Relaxed point defects in CdRh2Se4 (Fd-3m)

Each is one defect in a periodic cell, named by the atoms that it adds and removes. Nearby atoms may have rearranged, and its site needn't be the most stable one. Unless it was free, the lattice is the bulk crystal's, which may come from another functional.

One Se vacancy (Cd8Rh16Se31, charge -2, atomic moments summing to 1.7 μB), loosely relaxed in r2SCAN+rVV10:
55
Lattice="0 0 10.6511 0 -10.6511 0 10.6511 0 0" pbc="T T T"
Se 5.488 -8.196 0.135
Se 2.463 -5.178 0.144
Se 7.798 -10.485 0.164
Se 0.172 -2.856 0.162
Cd 6.623 -4.02 1.346
Cd 2.387 -8.273 2.376
Se 2.471 -2.881 2.448
Se 5.488 -10.515 2.454
Se 7.773 -8.186 2.463
Se 0.135 -5.157 2.464
Rh 5.215 -8.039 2.61
Rh 2.611 -5.435 2.627
Rh 0.007 -2.637 2.641
Rh 8.006 0 2.646
Se 5.061 -5.588 2.799
Se 8.177 -2.479 2.819
Se 10.545 -0.108 2.781
Cd 9.294 -6.692 3.958
Cd 3.962 -1.366 3.96
Se 5.062 -7.85 5.062
Se 2.797 -5.571 5.079
Se 10.469 -2.487 5.11
Se 8.153 -0.187 5.119
Rh 2.611 -8.022 5.214
Rh 5.292 -5.366 5.284
Rh 7.979 -2.679 5.302
Rh 10.623 -0.021 5.286
Se 2.463 -10.505 5.472
Se 0.135 -8.185 5.493
Se 7.788 -5.171 5.479
Se 5.49 -2.871 5.481
Cd 6.623 -9.304 6.629
Cd 1.334 -4.019 6.631
Se 0.172 -10.488 7.793
Se 2.471 -8.2 7.768
Se 5.49 -5.17 7.778
Se 7.798 -2.857 7.793
Rh 0.007 -8.01 8.013
Rh 7.98 -5.347 7.971
Rh 5.31 -2.684 7.966
Rh 2.651 -0.011 7.998
Se 8.177 -7.83 8.171
Se 10.469 -5.541 8.162
Se 2.828 -2.487 8.162
Se 5.123 -0.196 8.153
Cd 3.963 -6.691 9.283
Cd 9.326 -1.326 9.324
Se 10.545 -7.868 10.542
Se 8.153 -5.53 10.463
Se 5.123 -2.497 10.454
Se 2.778 -0.114 10.537
Rh 8.007 -8.003 10.649
Rh 10.624 -5.363 10.628
Rh 2.651 -2.654 10.637
Rh 5.289 -0.027 10.623

One Se vacancy (Cd8Rh16Se31, charge +1, atomic moments summing to 0.7 μB), loosely relaxed in r2SCAN+rVV10:
55
Lattice="0 0 10.6511 0 -10.6511 0 10.6511 0 0" pbc="T T T"
Rh 5.338 -10.649 0
Rh 7.978 -7.977 0.023
Rh 0.003 -5.316 0
Rh 2.678 -2.681 0.016
Se 7.813 -10.462 0.188
Se 5.479 -8.169 0.181
Se 2.487 -5.177 0.182
Se 0.193 -2.845 0.186
Cd 1.281 -9.379 1.271
Cd 6.656 -4.002 1.354
Se 5.479 -10.469 2.48
Se 7.74 -8.161 2.488
Se 0.185 -5.165 2.482
Se 2.488 -2.897 2.476
Rh 7.978 -10.626 2.673
Rh 5.283 -7.989 2.66
Rh 2.666 -5.349 2.664
Rh 0.024 -2.67 2.668
Se 5.108 -5.545 2.835
Se 8.186 -2.464 2.848
Se 10.475 -0.175 2.869
Cd 9.285 -6.639 4.011
Cd 4.013 -1.369 4.01
Se 5.107 -7.814 5.105
Se 2.832 -5.541 5.108
Se 10.482 -2.48 5.148
Se 8.167 -0.173 5.154
Rh 0.004 -10.649 5.333
Rh 2.666 -7.985 5.302
Rh 5.314 -5.339 5.31
Rh 7.999 -2.658 5.326
Se 2.488 -10.467 5.473
Se 0.185 -8.167 5.485
Se 7.801 -5.137 5.513
Se 5.519 -2.858 5.516
Cd 6.656 -9.296 6.648
Cd 1.357 -4.001 6.648
Se 0.193 -10.464 7.804
Se 2.488 -8.174 7.754
Se 5.52 -5.134 7.791
Se 7.813 -2.845 7.805
Rh 2.679 -10.634 7.969
Rh 0.023 -7.982 7.98
Rh 7.999 -5.323 7.991
Rh 5.335 -2.659 7.991
Se 8.186 -7.801 8.185
Se 10.482 -5.502 8.17
Se 2.854 -2.471 8.179
Se 5.161 -0.178 8.165
Cd 4.013 -6.639 9.28
Cd 9.318 -1.332 9.318
Se 10.475 -7.781 10.475
Se 8.167 -5.496 10.477
Se 5.161 -2.484 10.472
Se 2.866 -0.184 10.466

One Se vacancy (Cd8Rh16Se31, charge -1, atomic moments summing to 0.8 μB), loosely relaxed in r2SCAN+rVV10:
55
Lattice="0 0 10.6511 0 -10.6511 0 10.6511 0 0" pbc="T T T"
Se 5.477 -8.2 0.14
Se 7.794 -10.486 0.162
Se 2.461 -5.199 0.156
Se 0.172 -2.867 0.16
Cd 6.639 -4.021 1.337
Cd 2.358 -8.275 2.374
Se 5.477 -10.509 2.451
Se 7.764 -8.187 2.463
Se 0.137 -5.164 2.467
Se 2.478 -2.904 2.454
Rh 5.188 -8.038 2.611
Rh 0.016 -2.646 2.64
Rh 7.997 -0.001 2.643
Rh 2.612 -5.402 2.659
Se 5.067 -5.581 2.803
Se 8.188 -2.476 2.817
Se 10.537 -0.112 2.776
Cd 9.281 -6.69 3.96
Cd 3.979 -1.369 3.97
Se 5.067 -7.848 5.069
Se 2.795 -5.549 5.099
Se 10.467 -2.484 5.107
Se 8.158 -0.189 5.114
Rh 2.612 -7.989 5.247
Rh 5.285 -5.362 5.288
Rh 7.98 -2.679 5.301
Rh 10.628 -0.019 5.278
Se 2.462 -10.492 5.451
Se 0.137 -8.185 5.485
Se 7.784 -5.169 5.48
Se 5.494 -2.874 5.487
Cd 6.639 -9.313 6.628
Cd 1.315 -4.002 6.647
Se 2.479 -8.197 7.744
Se 0.171 -10.487 7.785
Se 5.494 -5.162 7.776
Se 7.804 -2.861 7.79
Rh 0.017 -8.006 8.002
Rh 7.98 -5.351 7.969
Rh 5.316 -2.68 7.968
Rh 2.654 -0.012 7.973
Se 8.188 -7.834 8.174
Se 10.467 -5.541 8.168
Se 2.831 -2.479 8.172
Se 5.124 -0.195 8.15
Cd 3.979 -6.68 9.28
Cd 9.328 -1.325 9.325
Se 10.537 -7.876 10.537
Se 8.158 -5.535 10.46
Se 5.125 -2.5 10.454
Se 2.773 -0.13 10.52
Rh 7.996 -8.005 10.65
Rh 10.628 -5.374 10.633
Rh 2.655 -2.676 10.639
Rh 5.284 -0.031 10.62

One Se vacancy (Cd8Rh16Se31, charge -3, atomic moments summing to 0.9 μB), loosely relaxed in r2SCAN+rVV10:
55
Lattice="0 0 10.6511 0 -10.6511 0 10.6511 0 0" pbc="T T T"
Se 5.49 -8.199 0.134
Se 2.46 -5.183 0.147
Se 7.801 -10.485 0.164
Se 0.174 -2.86 0.162
Cd 6.617 -4.024 1.357
Cd 2.426 -8.269 2.381
Se 5.49 -10.515 2.451
Se 7.787 -8.187 2.463
Se 0.131 -5.146 2.47
Se 2.47 -2.883 2.45
Rh 5.216 -8.052 2.597
Rh 2.603 -5.428 2.641
Rh 0.009 -2.625 2.639
Rh 8.007 -0.002 2.645
Se 5.053 -5.599 2.794
Se 8.177 -2.478 2.816
Se 10.55 -0.093 2.773
Cd 9.308 -6.702 3.948
Cd 3.958 -1.362 3.952
Se 5.052 -7.856 5.05
Se 2.79 -5.566 5.084
Se 10.467 -2.488 5.11
Se 8.155 -0.184 5.126
Rh 2.603 -8.009 5.221
Rh 5.289 -5.372 5.278
Rh 7.975 -2.677 5.298
Rh 10.625 -0.019 5.278
Se 2.46 -10.502 5.466
Se 0.131 -8.181 5.503
Se 7.79 -5.174 5.475
Se 5.482 -2.874 5.477
Cd 6.617 -9.292 6.625
Cd 1.327 -4.011 6.638
Se 0.174 -10.486 7.791
Se 2.471 -8.2 7.767
Se 5.482 -5.172 7.776
Se 7.797 -2.861 7.79
Rh 0.01 -8.008 8.023
Rh 7.975 -5.354 7.972
Rh 5.308 -2.684 7.965
Rh 2.655 -0.007 7.998
Se 8.177 -7.834 8.172
Se 10.467 -5.538 8.163
Se 2.828 -2.485 8.165
Se 5.129 -0.193 8.15
Cd 3.958 -6.697 9.288
Cd 9.329 -1.332 9.318
Se 8.155 -5.523 10.465
Se 5.129 -2.5 10.455
Se 2.773 -0.113 10.536
Rh 8.007 -8.003 10.648
Se 10.55 -7.879 10.555
Rh 10.625 -5.374 10.632
Rh 2.655 -2.651 10.643
Rh 5.289 -0.029 10.621

One Cd vacancy (Cd7Rh16Se32, charge -2), loosely relaxed in r2SCAN+rVV10:
55
Lattice="0 0 10.6511 0 -10.6511 0 10.6511 0 0" pbc="T T T"
Se 7.81 -10.473 0.174
Se 5.51 -8.173 0.18
Se 2.488 -5.146 0.175
Se 0.182 -2.849 0.18
Cd 6.661 -3.998 1.324
Se 5.512 -10.469 2.478
Se 7.809 -8.174 2.476
Se 0.184 -5.146 2.475
Se 2.48 -2.848 2.478
Rh 5.294 -7.987 2.663
Rh 2.669 -5.364 2.659
Rh 10.647 -2.632 2.662
Rh 8.029 -0.007 2.658
Se 2.791 -7.869 2.78
Se 5.138 -5.522 2.837
Se 8.182 -2.474 2.837
Se 10.537 -0.13 2.779
Cd 9.348 -6.685 3.964
Cd 3.97 -1.306 3.963
Se 5.139 -7.812 5.128
Se 2.84 -5.522 5.127
Se 10.478 -2.473 5.127
Se 8.182 -0.18 5.127
Rh 2.671 -7.991 5.286
Rh 5.326 -5.327 5.321
Rh 7.993 -2.665 5.321
Rh 0.001 -0.007 5.285
Se 2.486 -10.474 5.502
Se 0.185 -8.174 5.503
Se 7.818 -5.155 5.495
Se 5.503 -2.839 5.499
Cd 6.661 -9.326 6.652
Cd 1.338 -3.997 6.652
Se 0.182 -10.468 7.801
Se 2.481 -8.171 7.801
Se 5.502 -5.149 7.809
Se 7.814 -2.84 7.809
Rh 10.649 -7.986 8.018
Rh 7.992 -5.329 7.985
Rh 5.326 -2.663 7.985
Rh 2.665 -0.001 8.021
Se 8.183 -7.813 8.176
Se 10.477 -5.522 8.175
Se 2.841 -2.469 8.18
Se 5.134 -0.179 8.18
Cd 3.97 -6.686 9.343
Cd 9.349 -1.306 9.343
Se 10.534 -7.87 10.519
Se 8.184 -5.52 10.47
Se 5.134 -2.471 10.469
Se 2.778 -0.117 10.531
Rh 8.027 -7.989 10.643
Rh 0.004 -5.364 10.642
Rh 2.665 -2.627 10.648
Rh 5.29 -0.004 10.647

One Cd vacancy (Cd7Rh16Se32, charge -1, atomic moments summing to 0.8 μB), loosely relaxed in r2SCAN+rVV10:
55
Lattice="0 0 10.6511 0 -10.6511 0 10.6511 0 0" pbc="T T T"
Rh 0.012 -5.375 0.013
Se 7.806 -10.479 0.169
Se 5.511 -8.174 0.178
Se 2.494 -5.154 0.183
Se 0.186 -2.852 0.169
Cd 6.654 -3.997 1.323
Se 5.511 -10.471 2.474
Se 7.798 -8.168 2.48
Se 0.185 -5.141 2.487
Se 2.491 -2.842 2.47
Rh 8.032 -10.65 2.65
Rh 0.012 -2.621 2.644
Rh 5.282 -7.989 2.659
Rh 2.661 -5.363 2.666
Se 2.79 -7.869 2.782
Se 5.132 -5.522 2.838
Se 8.188 -2.471 2.83
Se 10.517 -0.131 2.784
Cd 9.325 -6.672 3.978
Cd 3.985 -1.314 3.974
Se 5.131 -7.811 5.126
Se 2.841 -5.513 5.135
Se 10.484 -2.464 5.118
Se 8.186 -0.173 5.125
Rh 0.013 -10.638 5.275
Rh 2.66 -7.983 5.287
Rh 5.327 -5.329 5.321
Rh 7.999 -2.659 5.314
Se 2.494 -10.466 5.495
Se 0.184 -8.163 5.509
Se 7.817 -5.148 5.501
Se 5.51 -2.843 5.499
Cd 6.654 -9.327 6.652
Cd 1.332 -3.995 6.655
Se 0.184 -10.48 7.797
Se 2.49 -8.18 7.807
Se 5.51 -5.149 7.807
Se 7.814 -2.847 7.802
Rh 0.011 -8.007 8.028
Rh 7.999 -5.335 7.99
Rh 5.327 -2.664 7.984
Rh 2.659 -0.008 8.02
Se 8.187 -7.819 8.177
Se 10.483 -5.532 8.186
Se 2.844 -2.474 8.176
Se 5.129 -0.183 8.178
Cd 3.984 -6.676 9.334
Cd 9.33 -1.32 9.33
Se 10.518 -7.866 10.519
Se 8.186 -5.523 10.476
Se 5.131 -2.47 10.466
Se 2.775 -0.117 10.533
Rh 8.031 -7.998 10.648
Rh 2.661 -2.629 10.643
Rh 5.284 -0.002 10.646

One interstitial Se atom (Cd8Rh16Se33, charge -2), loosely relaxed in r2SCAN+rVV10:
57
Lattice="0 0 10.6511 0 -10.6511 0 10.6511 0 0" pbc="T T T"
Rh 5.267 -10.648 0.034
Rh 10.627 -5.398 0.032
Rh 2.615 -2.701 0.047
Rh 7.94 -8.029 0.075
Se 7.77 -10.537 0.233
Se 0.161 -2.91 0.219
Se 5.468 -8.185 0.281
Se 2.452 -5.204 0.292
Cd 7.738 -2.962 0.288
Cd 1.26 -9.373 1.375
Se 5.554 -4.131 1.493
Se 5.458 -10.579 2.522
Se 7.742 -8.237 2.55
Se 0.093 -5.197 2.523
Se 2.423 -2.94 2.541
Rh 10.598 -2.705 2.711
Rh 7.95 -0.074 2.73
Rh 5.253 -8.112 2.769
Rh 2.572 -5.447 2.806
Se 2.759 -7.928 2.947
Se 8.141 -2.544 2.866
Se 10.421 -0.243 2.898
Se 4.999 -5.734 3.085
Cd 9.238 -6.702 4.036
Cd 3.961 -1.46 4.005
Se 10.398 -2.549 5.18
Se 8.109 -0.256 5.19
Se 5.07 -7.923 5.261
Se 2.746 -5.601 5.284
Rh 2.594 -8.086 5.422
Rh 7.922 -2.745 5.351
Rh 10.597 -0.072 5.372
Se 2.439 -10.568 5.548
Rh 5.242 -5.43 5.466
Se 5.447 -2.943 5.538
Se 0.116 -8.235 5.563
Se 7.736 -5.223 5.564
Cd 6.668 -9.37 6.715
Cd 1.253 -4.009 6.721
Se 0.152 -10.513 7.839
Se 7.79 -2.907 7.833
Se 2.44 -8.222 7.893
Se 5.484 -5.183 7.94
Rh 10.606 -8.051 8.045
Rh 5.291 -2.691 8.012
Rh 2.62 -0.052 8.035
Rh 7.98 -5.4 8.05
Se 8.127 -7.859 8.245
Se 10.447 -5.577 8.219
Se 2.799 -2.531 8.215
Se 5.101 -0.205 8.196
Cd 9.337 -1.353 9.311
Cd 3.963 -6.675 9.442
Se 5.06 -2.403 10.414
Se 10.422 -7.859 10.53
Se 8.173 -5.534 10.52
Se 2.784 -0.206 10.523

One interstitial Se atom (Cd8Rh16Se33, charge -1, atomic moments summing to 0.8 μB), relaxed in r2SCAN+rVV10:
57
Lattice="0 0 10.6511 0 -10.6511 0 10.6511 0 0" pbc="T T T"
Rh 10.628 -5.406 0.035
Rh 2.601 -2.684 0.03
Rh 5.258 -0.001 0.027
Rh 7.946 -8.05 0.071
Se 7.758 -10.548 0.239
Se 0.132 -2.916 0.239
Se 5.466 -8.188 0.278
Se 2.451 -5.192 0.281
Cd 7.72 -3.016 0.339
Cd 1.267 -9.373 1.388
Se 5.53 -4.118 1.482
Se 5.456 -10.58 2.519
Se 0.106 -5.199 2.527
Se 2.428 -2.935 2.531
Se 7.747 -8.237 2.552
Rh 10.609 -2.706 2.731
Rh 7.95 -0.071 2.734
Rh 5.261 -8.114 2.762
Rh 2.586 -5.442 2.793
Se 2.77 -7.921 2.942
Se 8.16 -2.532 2.897
Se 10.425 -0.241 2.905
Se 5.016 -5.735 3.081
Cd 9.251 -6.703 4.036
Cd 3.955 -1.45 4.009
Se 10.412 -2.543 5.196
Se 8.119 -0.253 5.199
Se 5.073 -7.919 5.254
Se 2.762 -5.601 5.27
Rh 2.595 -8.079 5.414
Rh 7.931 -2.74 5.378
Rh 10.604 -0.068 5.374
Se 2.442 -10.557 5.547
Rh 5.255 -5.426 5.461
Se 5.451 -2.943 5.536
Se 0.119 -8.234 5.563
Se 7.746 -5.223 5.564
Cd 6.658 -9.372 6.713
Cd 1.265 -4.036 6.71
Se 0.15 -10.507 7.837
Se 2.444 -8.218 7.887
Se 5.476 -5.185 7.931
Se 7.765 -2.907 7.865
Rh 10.613 -8.046 8.045
Rh 7.975 -5.402 8.047
Rh 5.268 -2.691 8.001
Rh 2.612 -0.045 8.03
Se 8.135 -7.865 8.24
Se 10.444 -5.577 8.22
Se 2.783 -2.522 8.197
Se 5.09 -0.202 8.188
Cd 9.335 -1.336 9.318
Cd 3.959 -6.674 9.437
Se 5.036 -2.395 10.398
Se 10.428 -7.869 10.525
Se 8.179 -5.564 10.508
Se 2.774 -0.197 10.511

One interstitial Cd atom (Cd9Rh16Se32, charge +2), relaxed in r2SCAN+rVV10:
57
Lattice="0 0 10.6511 0 -10.6511 0 10.6511 0 0" pbc="T T T"
Rh 5.319 -10.631 0.007
Cd 5.212 -5.22 0.021
Se 2.458 -5.169 0.148
Se 7.806 -10.443 0.2
Se 5.487 -8.152 0.183
Se 0.197 -2.83 0.198
Cd 1.325 -9.316 1.302
Cd 6.939 -3.858 1.564
Se 5.519 -10.443 2.489
Se 7.795 -8.129 2.481
Se 0.191 -5.117 2.482
Se 2.511 -2.839 2.472
Rh 2.667 -5.316 2.642
Rh 8.004 -10.589 2.682
Rh 5.315 -7.978 2.666
Rh 0.048 -2.634 2.681
Se 2.836 -7.797 2.814
Se 5.163 -5.5 2.844
Se 10.494 -0.145 2.854
Se 8.277 -2.356 2.954
Cd 9.314 -6.622 3.998
Cd 4.006 -1.32 3.997
Se 5.118 -7.797 5.133
Se 2.824 -5.515 5.119
Se 10.496 -2.459 5.17
Se 8.172 -0.144 5.173
Rh 10.644 -10.64 5.325
Rh 2.634 -8 5.276
Rh 5.312 -5.308 5.326
Rh 8.007 -2.634 5.373
Se 2.466 -10.49 5.48
Se 0.145 -8.17 5.478
Se 7.802 -5.118 5.522
Se 5.521 -2.823 5.524
Cd 6.626 -9.319 6.649
Cd 1.326 -4.012 6.653
Se 2.356 -8.267 7.697
Se 0.143 -10.488 7.795
Se 5.481 -5.138 7.809
Se 7.796 -2.829 7.835
Rh 10.582 -7.999 7.966
Rh 7.963 -5.31 7.995
Rh 5.316 -2.651 7.993
Rh 2.632 -0.036 7.97
Se 8.121 -7.792 8.169
Se 10.437 -5.519 8.159
Se 2.839 -2.498 8.167
Se 5.119 -0.184 8.169
Cd 3.837 -6.902 9.089
Cd 9.314 -1.319 9.347
Se 10.44 -7.805 10.446
Se 8.158 -5.494 10.475
Se 5.177 -2.47 10.48
Se 2.83 -0.194 10.456
Rh 7.966 -7.97 10.649
Rh 10.629 -5.319 10.642
Rh 2.678 -2.671 10.644

One interstitial Cd atom (Cd9Rh16Se32, charge +1, atomic moments summing to 0.8 μB), relaxed in r2SCAN+rVV10:
57
Lattice="0 0 10.6511 0 -10.6511 0 10.6511 0 0" pbc="T T T"
Rh 5.321 -10.634 0.004
Cd 5.243 -5.248 0.009
Rh 2.665 -2.666 0
Se 2.472 -5.17 0.147
Se 7.807 -10.439 0.2
Se 5.484 -8.153 0.156
Se 0.193 -2.834 0.197
Cd 1.328 -9.314 1.296
Cd 6.921 -3.832 1.548
Se 5.513 -10.43 2.484
Se 7.796 -8.124 2.475
Se 0.189 -5.117 2.479
Se 2.511 -2.839 2.475
Rh 5.318 -7.955 2.645
Rh 2.659 -5.314 2.647
Rh 8.001 -10.586 2.688
Rh 0.049 -2.629 2.685
Se 2.84 -7.791 2.807
Se 5.162 -5.468 2.841
Se 10.494 -0.141 2.854
Se 8.275 -2.356 2.958
Cd 9.311 -6.613 3.996
Cd 4.022 -1.325 3.992
Se 5.121 -7.794 5.119
Se 2.827 -5.514 5.118
Se 10.495 -2.461 5.174
Se 8.167 -0.137 5.179
Rh 10.643 -10.641 5.325
Rh 2.633 -8.004 5.27
Rh 5.315 -5.311 5.325
Rh 8.003 -2.628 5.381
Se 2.468 -10.495 5.472
Se 0.141 -8.171 5.475
Se 7.803 -5.117 5.524
Se 5.514 -2.83 5.538
Cd 6.61 -9.312 6.655
Cd 1.329 -4.018 6.655
Se 2.359 -8.273 7.693
Se 0.141 -10.49 7.796
Se 5.478 -5.165 7.808
Se 7.797 -2.84 7.844
Rh 10.587 -8 7.964
Rh 7.969 -5.318 7.992
Rh 5.32 -2.669 8.014
Rh 2.632 -0.047 7.964
Se 8.124 -7.796 8.169
Se 10.439 -5.515 8.161
Se 2.844 -2.509 8.176
Se 5.121 -0.196 8.173
Cd 3.823 -6.897 9.098
Cd 9.311 -1.32 9.354
Se 10.442 -7.803 10.449
Se 8.147 -5.486 10.481
Se 5.174 -2.47 10.51
Se 2.832 -0.195 10.454
Rh 7.972 -7.97 10.648
Rh 10.633 -5.319 10.643

One interstitial Rh atom (Cd8Rh17Se32, charge +3), relaxed in r2SCAN+rVV10:
57
Lattice="0 0 10.6511 0 -10.6511 0 10.6511 0 0" pbc="T T T"
Rh 5.305 -10.648 0.038
Rh 10.64 -5.313 0.006
Se 2.536 -5.191 0.134
Se 7.794 -10.48 0.198
Se 5.515 -8.174 0.175
Se 0.123 -2.839 0.183
Cd 1.289 -9.319 1.336
Rh 4.376 -3.996 1.326
Cd 7.048 -4.002 1.339
Se 5.499 -10.444 2.495
Se 7.802 -8.164 2.463
Se 0.124 -5.137 2.48
Se 2.509 -2.807 2.517
Rh 5.316 -7.974 2.63
Rh 7.978 -10.623 2.677
Rh 2.605 -5.355 2.694
Rh 10.625 -2.665 2.655
Se 2.823 -7.832 2.85
Se 5.196 -5.554 2.897
Se 8.191 -2.408 2.914
Se 10.46 -0.182 2.854
Cd 9.3 -6.682 4.03
Cd 4.011 -1.256 4.067
Se 5.128 -7.79 5.136
Se 10.461 -2.468 5.14
Se 2.812 -5.504 5.174
Se 8.16 -0.157 5.165
Rh 10.636 -10.646 5.327
Rh 2.642 -7.978 5.318
Rh 5.306 -5.285 5.327
Rh 7.978 -2.644 5.35
Se 2.456 -10.452 5.522
Se 0.17 -8.176 5.514
Se 7.795 -5.124 5.493
Se 5.5 -2.828 5.531
Cd 6.627 -9.317 6.658
Cd 1.29 -3.986 6.653
Se 0.169 -10.459 7.797
Se 2.453 -8.188 7.786
Se 5.514 -5.149 7.801
Se 7.801 -2.859 7.809
Rh 10.638 -7.988 7.984
Rh 7.987 -5.334 7.962
Rh 5.316 -2.694 8.001
Rh 2.642 -0.005 7.996
Se 2.823 -2.473 8.141
Se 8.167 -7.819 8.154
Se 10.471 -5.513 8.166
Se 5.127 -0.188 8.185
Cd 4.019 -6.74 9.235
Cd 9.298 -1.29 9.29
Se 8.213 -5.565 10.408
Se 5.191 -2.427 10.42
Se 10.472 -7.805 10.46
Se 2.811 -0.148 10.47
Rh 7.988 -8.011 10.638
Rh 2.605 -2.629 10.619

One interstitial Rh atom (Cd8Rh17Se32, charge +1), relaxed in r2SCAN+rVV10:
57
Lattice="0 0 10.6511 0 -10.6511 0 10.6511 0 0" pbc="T T T"
Rh 5.316 -10.63 0.009
Se 7.801 -10.478 0.193
Se 5.506 -8.161 0.182
Se 2.46 -5.152 0.171
Se 0.123 -2.849 0.191
Cd 1.299 -9.322 1.33
Cd 7.048 -4.003 1.337
Rh 4.453 -3.944 1.377
Se 5.502 -10.467 2.475
Se 7.801 -8.155 2.465
Se 0.125 -5.132 2.474
Se 2.43 -2.82 2.503
Rh 5.319 -8.003 2.644
Rh 7.976 -10.616 2.678
Rh 2.628 -5.363 2.702
Rh 10.627 -2.64 2.683
Se 2.827 -7.843 2.857
Se 5.113 -5.574 2.915
Se 8.188 -2.413 2.91
Se 10.458 -0.166 2.86
Cd 9.312 -6.661 4.004
Cd 3.997 -1.33 3.993
Se 5.137 -7.813 5.146
Se 2.825 -5.518 5.186
Se 10.46 -2.461 5.157
Se 8.162 -0.158 5.164
Rh 10.644 -10.639 5.333
Rh 2.656 -7.996 5.331
Rh 5.316 -5.312 5.343
Rh 7.978 -2.645 5.358
Se 2.476 -10.472 5.501
Se 0.179 -8.168 5.508
Se 7.801 -5.13 5.496
Se 5.503 -2.847 5.506
Cd 6.645 -9.317 6.657
Cd 1.3 -3.992 6.653
Se 0.179 -10.466 7.804
Se 2.473 -8.168 7.803
Se 5.506 -5.142 7.812
Se 7.8 -2.856 7.819
Rh 2.658 -10.64 7.977
Rh 10.648 -7.995 7.979
Rh 7.982 -5.338 7.963
Rh 5.318 -2.679 7.97
Se 2.827 -2.464 8.13
Se 8.17 -7.821 8.151
Se 10.47 -5.522 8.155
Se 5.138 -0.177 8.161
Cd 3.987 -6.66 9.314
Cd 9.312 -1.318 9.313
Se 8.206 -5.562 10.412
Se 5.112 -2.407 10.399
Se 10.47 -7.819 10.452
Se 2.825 -0.137 10.455
Rh 7.982 -8.01 10.633
Rh 10.647 -5.341 10.633
Rh 2.628 -2.621 10.612

One interstitial Rh atom (Cd8Rh17Se32, charge +2, atomic moments summing to 0.9 μB), relaxed in r2SCAN+rVV10:
57
Lattice="0 0 10.6511 0 -10.6511 0 10.6511 0 0" pbc="T T T"
Rh 5.312 -10.635 0.024
Se 7.798 -10.48 0.194
Se 5.511 -8.167 0.18
Se 2.488 -5.169 0.153
Se 0.127 -2.844 0.189
Cd 1.294 -9.319 1.332
Rh 4.416 -3.981 1.341
Cd 7.046 -3.995 1.335
Se 5.505 -10.46 2.486
Se 7.8 -8.158 2.465
Se 0.127 -5.133 2.48
Se 2.468 -2.815 2.507
Rh 5.316 -7.996 2.639
Rh 7.983 -10.619 2.676
Rh 2.622 -5.358 2.698
Rh 10.622 -2.649 2.672
Se 2.824 -7.839 2.855
Se 5.146 -5.573 2.912
Se 8.189 -2.411 2.913
Se 10.464 -0.171 2.86
Cd 9.308 -6.672 4.016
Cd 4.002 -1.292 4.032
Se 5.133 -7.803 5.143
Se 2.819 -5.512 5.181
Se 10.464 -2.463 5.15
Se 8.161 -0.158 5.163
Rh 10.639 -10.642 5.333
Rh 2.651 -7.988 5.327
Rh 5.312 -5.3 5.34
Rh 7.983 -2.644 5.356
Se 2.465 -10.462 5.512
Se 0.175 -8.172 5.51
Se 7.799 -5.127 5.494
Se 5.506 -2.838 5.514
Cd 6.639 -9.318 6.656
Cd 1.294 -3.991 6.655
Se 0.176 -10.463 7.803
Se 2.463 -8.176 7.797
Se 5.511 -5.143 7.808
Se 7.799 -2.858 7.817
Rh 2.652 -10.646 7.985
Rh 10.642 -7.992 7.98
Rh 7.986 -5.338 7.96
Rh 5.315 -2.684 7.978
Se 2.823 -2.467 8.133
Se 8.168 -7.822 8.151
Se 10.47 -5.519 8.163
Se 5.134 -0.18 8.171
Cd 4.001 -6.698 9.276
Cd 9.308 -1.306 9.302
Se 8.2 -5.565 10.409
Se 5.146 -2.411 10.401
Se 10.47 -7.812 10.454
Se 2.819 -0.14 10.461
Rh 7.986 -8.013 10.636
Rh 10.632 -5.328 10.647
Rh 2.622 -2.623 10.614

Se in place of one Rh atom (Cd8Rh15Se33, charge +1), relaxed in r2SCAN+rVV10:
56
Lattice="0 0 10.6511 0 -10.6511 0 10.6511 0 0" pbc="T T T"
Se 7.806 -10.469 0.177
Se 5.512 -8.184 0.169
Se 2.469 -5.139 0.176
Se 0.178 -2.845 0.18
Cd 1.314 -9.337 1.311
Cd 6.694 -3.956 1.288
Se 5.512 -10.478 2.464
Se 7.792 -8.178 2.469
Se 0.175 -5.136 2.465
Se 2.471 -2.853 2.472
Rh 5.311 -8.009 2.637
Rh 2.639 -5.336 2.641
Se 5.113 -5.524 2.695
Rh 10.649 -2.661 2.657
Rh 7.989 -0.001 2.655
Se 2.821 -7.826 2.82
Se 10.468 -0.184 2.841
Se 8.175 -2.475 2.851
Cd 9.351 -6.696 3.951
Cd 3.953 -1.291 3.954
Se 5.113 -7.953 5.123
Se 2.681 -5.534 5.113
Se 10.472 -2.468 5.131
Se 8.177 -0.178 5.135
Rh 2.638 -8.007 5.31
Se 5.323 -5.326 5.323
Rh 8.009 -2.643 5.333
Rh 10.649 0.001 5.321
Se 2.47 -10.471 5.508
Se 0.175 -8.182 5.512
Se 7.968 -5.115 5.532
Se 5.535 -2.697 5.52
Cd 6.694 -9.359 6.691
Cd 1.294 -3.954 6.693
Se 0.178 -10.467 7.801
Se 2.472 -8.176 7.793
Se 7.824 -2.824 7.823
Rh 2.657 -10.65 7.987
Rh 10.649 -7.99 7.986
Rh 8.009 -5.314 8.004
Se 5.534 -5.126 7.95
Rh 5.334 -2.641 8.005
Se 8.175 -7.797 8.172
Se 10.472 -5.515 8.178
Se 2.853 -2.473 8.175
Se 5.135 -0.172 8.18
Cd 9.333 -1.314 9.333
Cd 3.953 -6.694 9.356
Se 10.468 -7.806 10.464
Se 8.177 -5.511 10.469
Se 5.135 -2.468 10.474
Se 2.839 -0.181 10.466
Rh 7.989 -7.99 10.646
Rh 10.649 -5.325 10.646
Rh 2.657 -2.66 10.649
Rh 5.322 0 10.648
